Relaxed crystal structures

Sr3GeO4(O2) (Cmc21), relaxed in r2SCAN+rVV10:
{"group": "Cmc2_1", "cell": {"a": 8.174, "b": 12.46, "c": 5.894}, "sites": [["Ge", "4a", 0, 0.1745, 0], ["Sr", "4a", 0, 0.3461, 0.4488], ["Sr", "8b", 0.2127, 0.0986, 0.456], ["O", "4a", 0, 0.0422, 0.1102], ["O", "4a", 0, 0.1867, 0.7048], ["O", "8b", 0.0908, 0.4979, 0.7027], ["O", "8b", 0.1704, 0.2358, 0.1333]]}

Ca3GeO4(O2) (Cmc21), relaxed in r2SCAN+rVV10:
{"group": "Cmc2_1", "cell": {"a": 7.9, "b": 11.761, "c": 5.591}, "sites": [["Ge", "4a", 0, 0.1776, 0], ["Ca", "4a", 0, 0.3501, 0.4432], ["Ca", "8b", 0.2111, 0.1002, 0.4601], ["O", "4a", 0, 0.0384, 0.1186], ["O", "4a", 0, 0.1911, 0.6896], ["O", "8b", 0.0944, 0.4938, 0.7053], ["O", "8b", 0.172, 0.242, 0.149]]}

BaSr2GeO4(O2) (Cmc21), relaxed in r2SCAN+rVV10:
{"group": "Cmc2_1", "cell": {"a": 8.007, "b": 12.978, "c": 6.028}, "sites": [["Ge", "4a", 0, 0.1693, 0], ["Ba", "4a", 0, 0.3385, 0.4581], ["Sr", "8b", 0.2146, 0.0959, 0.4567], ["O", "4a", 0, 0.045, 0.1238], ["O", "4a", 0, 0.1699, 0.7106], ["O", "8b", 0.0923, 0.5003, 0.7047], ["O", "8b", 0.1764, 0.2317, 0.1169]]}

Na2Ba(O2)(SO4) (Cmc21), relaxed in r2SCAN+rVV10:
{"group": "Cmc2_1", "cell": {"a": 7.465, "b": 12.415, "c": 6.062}, "sites": [["S", "4a", 0, 0.1794, 0], ["Ba", "4a", 0, 0.3451, 0.4773], ["Na", "8b", 0.2184, 0.0763, 0.5042], ["O", "4a", 0, 0.0791, 0.1348], ["O", "4a", 0, 0.1519, 0.7615], ["O", "8b", 0.0997, 0.4912, 0.7454], ["O", "8b", 0.1611, 0.2442, 0.0555]]}

KLiSr2(O2)F4 (Cmc21), relaxed in r2SCAN+rVV10:
{"group": "Cmc2_1", "cell": {"a": 7.88, "b": 12.641, "c": 6.003}, "sites": [["Li", "4a", 0, 0.1652, 0], ["K", "4a", 0, 0.342, 0.4537], ["Sr", "8b", 0.2285, 0.1025, 0.4559], ["F", "4a", 0, 0.0402, 0.1727], ["F", "4a", 0, 0.1709, 0.6941], ["O", "8b", 0.0938, 0.5003, 0.7038], ["F", "8b", 0.1815, 0.2315, 0.1361]]}

KLiBa2(O2)F4 (Cmc21), relaxed in r2SCAN+rVV10:
{"group": "Cmc2_1", "cell": {"a": 8.333, "b": 12.9, "c": 6.29}, "sites": [["Li", "4a", 0, 0.1679, 0], ["K", "4a", 0, 0.3462, 0.4512], ["Ba", "8b", 0.2257, 0.1023, 0.4567], ["F", "4a", 0, 0.0355, 0.1332], ["F", "4a", 0, 0.1852, 0.7102], ["O", "8b", 0.0884, 0.5001, 0.7026], ["F", "8b", 0.1721, 0.2303, 0.1364]]}

Cs2WO(O2)F4 (Cmc21), relaxed in r2SCAN+rVV10:
{"group": "Cmc2_1", "cell": {"a": 9.713, "b": 8.3, "c": 9.333}, "sites": [["W", "4a", 0, 0.3017, 0], ["Cs", "8b", 0.2162, -0.002, 0.2363], ["O", "4a", 0, 0.281, 0.1847], ["F", "4a", 0, 0.2802, 0.7853], ["F", "4a", 0, 0.0637, 0.9794], ["O", "8b", 0.0741, 0.5167, 0.983], ["F", "8b", 0.198, 0.2584, 0.9828]]}

Rb2WO(O2)F4 (Cmc21), relaxed in r2SCAN+rVV10:
{"group": "Cmc2_1", "cell": {"a": 9.384, "b": 8.181, "c": 8.689}, "sites": [["W", "4a", 0, 0.2931, 0], ["Rb", "8b", 0.2148, -0.003, 0.2354], ["O", "4a", 0, 0.2686, 0.1978], ["F", "4a", 0, 0.2669, 0.7707], ["F", "4a", 0, 0.0504, 0.9786], ["O", "8b", 0.0766, 0.5108, 0.9825], ["F", "8b", 0.205, 0.2503, 0.981]]}

Cs2Ta(O2)ClF4 (Cmc21), relaxed in r2SCAN+rVV10:
{"group": "Cmc2_1", "cell": {"a": 10.213, "b": 9.519, "c": 8.708}, "sites": [["Ta", "4a", 0, 0.2746, 0], ["Cs", "8b", 0.2211, -0.0132, 0.2452], ["Cl", "4a", 0, 0.2635, 0.2786], ["F", "4a", 0, 0.2521, 0.7809], ["F", "4a", 0, 0.0638, 1.0054], ["O", "8b", 0.0715, 0.4645, 0.9974], ["F", "8b", 0.1906, 0.2349, 1.0024]]}

K2Nb(O2)F5 (Cmcm), relaxed in r2SCAN+rVV10:
{"group": "Cmcm", "cell": {"a": 9.433, "b": 8.488, "c": 7.66}, "sites": [["K", "8e", 0.2078, 0, 0], ["Nb", "4c", 0, 0.2835, 0.25], ["O", "8g", 0.0764, 0.4955, 0.25], ["F", "4c", 0, 0.0423, 0.25], ["F", "8f", 0, 0.2477, 0.0027], ["F", "8g", 0.2084, 0.2416, 0.25]]}

K2WO(O2)F4 (Cmc21), relaxed in r2SCAN+rVV10:
{"group": "Cmc2_1", "cell": {"a": 9.117, "b": 8.267, "c": 8.116}, "sites": [["W", "4a", 0, 0.2824, 0], ["K", "8b", 0.2116, -0.0047, 0.2337], ["O", "4a", 0, 0.2557, 0.211], ["F", "4a", 0, 0.2503, 0.7564], ["F", "4a", 0, 0.0406, 0.9796], ["O", "8b", 0.0789, 0.4979, 0.9811], ["F", "8b", 0.2108, 0.2405, 0.9792]]}

K2MoO(O2)F4 (Cmc21), relaxed in r2SCAN+rVV10:
{"group": "Cmc2_1", "cell": {"a": 9.249, "b": 8.175, "c": 7.93}, "sites": [["Mo", "4a", 0, 0.2883, 0], ["K", "8b", 0.2074, -0.0075, 0.2323], ["O", "4a", 0, 0.2587, 0.2122], ["F", "4a", 0, 0.2513, 0.7529], ["F", "4a", 0, 0.042, 0.9815], ["O", "8b", 0.0764, 0.5059, 0.9805], ["F", "8b", 0.2098, 0.2479, 0.9805]]}

Cs2WO(O2)F4 (P1), relaxed in r2SCAN+rVV10:
{"group": "P1", "cell": {"a": 6.514, "b": 6.302, "c": 5.097, "alpha": 92, "beta": 88.62, "gamma": 121.46}, "sites": [["W", "1a", 0.019, 0.013, 0.03], ["Cs", "1a", 0.3494, 0.6953, 0.6863], ["Cs", "1a", 0.6718, 0.3446, 0.3397], ["O", "1a", 0.0606, 0.2435, 0.315], ["O", "1a", 0.2572, 0.3545, 0.1278], ["O", "1a", 0.1388, 0.8601, 0.1814], ["F", "1a", 0.8532, 0.1556, 0.8316], ["F", "1a", 0.8374, 0.7318, 0.7829], ["F", "1a", 0.7056, 0.832, 0.2068], ["F", "1a", 0.2502, 0.1148, 0.7397]]}

Cs2WO(O2)F4 (Cc), relaxed in r2SCAN+rVV10:
{"group": "Cc", "cell": {"a": 6.498, "b": 14.546, "c": 7.424, "beta": 91.42}, "sites": [["W", "4a", 0.015, 0.1197, 0.241], ["Cs", "4a", 0.0086, 0.456, 0.2517], ["Cs", "4a", 0.0007, 0.7812, 0.2491], ["O", "4a", 0.0683, 0.2428, 0.3369], ["O", "4a", 0.9355, 0.2458, 0.1774], ["O", "4a", 0.2151, 0.1135, 0.0919], ["F", "4a", 0.7778, 0.1193, 0.4156], ["F", "4a", 0.9824, 0.9885, 0.2599], ["F", "4a", 0.1975, 0.0942, 0.4483], ["F", "4a", 0.792, 0.0999, 0.0639]]}

Cs2WO(O2)F4 (P-1), relaxed in r2SCAN+rVV10:
{"group": "P-1", "cell": {"a": 6.414, "b": 8.053, "c": 7.448, "alpha": 88, "beta": 91.39, "gamma": 114.64}, "sites": [["W", "2i", 0.1406, 0.2415, 0.2184], ["Cs", "2i", 0.4657, 0.9143, 0.2556], ["Cs", "2i", 0.7943, 0.5651, 0.2827], ["O", "2i", 0.3011, 0.4954, 0.2916], ["O", "2i", 0.1563, 0.479, 0.1348], ["O", "2i", 0.341, 0.2338, 0.0723], ["F", "2i", 0.8978, 0.2342, 0.3965], ["F", "2i", 0.9946, 0.9811, 0.2646], ["F", "2i", 0.3199, 0.2188, 0.4283], ["F", "2i", 0.8877, 0.1725, 0.0458]]}
